Ta2CTe2 (R-3m)

Ta2CTe2 was built from Nb2CSe2 (R-3m; itself a constructed crystal) by replacing Nb by Ta, then replacing Se by Te.

How was it computed?
Structure relaxed by r2SCAN+D3(BJ) in a DFT program. Relaxed separately: the hybrid HSE06+D3(BJ) and rVV10.

Computing times, on virtual CPUs of a shared AMD EPYC server
Method | k-points | One run
r2SCAN+D3(BJ) | 13×13×13 | 71 s on 1 CPU
rVV10 | 13×13×13 | 53 s on 1 CPU
r2SCAN | 13×13×13 | 44 s on 1 CPU
HSE03 | 11×11×11 | 40 s on 12 CPUs
HSE06+D3(BJ) | 11×11×11 | 32 s on 12 CPUs
One run is the wall time to compute the 5-atom cell from scratch, at fixed geometry with those k-points, plus any analysis of its bands, orbitals and charges, which differs between methods.

The formation energy's elemental references include diamond-cubic C. HSE06+D3(BJ): In tests on layered crystals, this functional made a layer's own lattice about 1% too small, and put the layers about 3% too close. HSE06+D3(BJ) tends to make a metal's bands too wide and its moments too large, so a GGA is often nearer to measurement. The density of states is a broadened average over interpolated bands, and can be 20% or more from the value at the Fermi level itself.

Where are the atoms?
data_Ta2CTe2
_symmetry_space_group_name_H-M 'R-3m'
_symmetry_Int_Tables_number 166
_cell_length_a 3.416
_cell_length_b 3.416
_cell_length_c 29.576
_cell_angle_alpha 90
_cell_angle_beta 90
_cell_angle_gamma 120
loop_
_atom_site_label
_atom_site_fract_x
_atom_site_fract_y
_atom_site_fract_z
C1 0 0 0
Te1 0 0 0.2285
Ta1 0 0 0.3704

What is known of its stability?
At 0 K, r2SCAN+D3(BJ) finds no imaginary vibration at the zone centre.

What does the calculation predict?
Property | Method and value
Formation energy (eV/atom) | r2SCAN+D3(BJ) gives −0.559, HSE06+D3(BJ) gives −0.614, rVV10 gives −0.400
Volume per atom (Å³) | r2SCAN+D3(BJ) gives 19.93, HSE06+D3(BJ) gives 18.55, rVV10 gives 20.72
Bulk modulus (GPa) | HSE06+D3(BJ) gives 87, rVV10 gives 61
Density of states at E_F (states/eV per atom) | r2SCAN+D3(BJ) gives 0.23, HSE06+D3(BJ) gives 0.15, rVV10 gives 0.26
Shear modulus (GPa) | HSE06+D3(BJ) gives 49, rVV10 gives 27

It has no band gap in r2SCAN+D3(BJ), and the states at the Fermi level are mainly Ta d and Te p. It has none in HSE03 or HSE06+D3(BJ) either.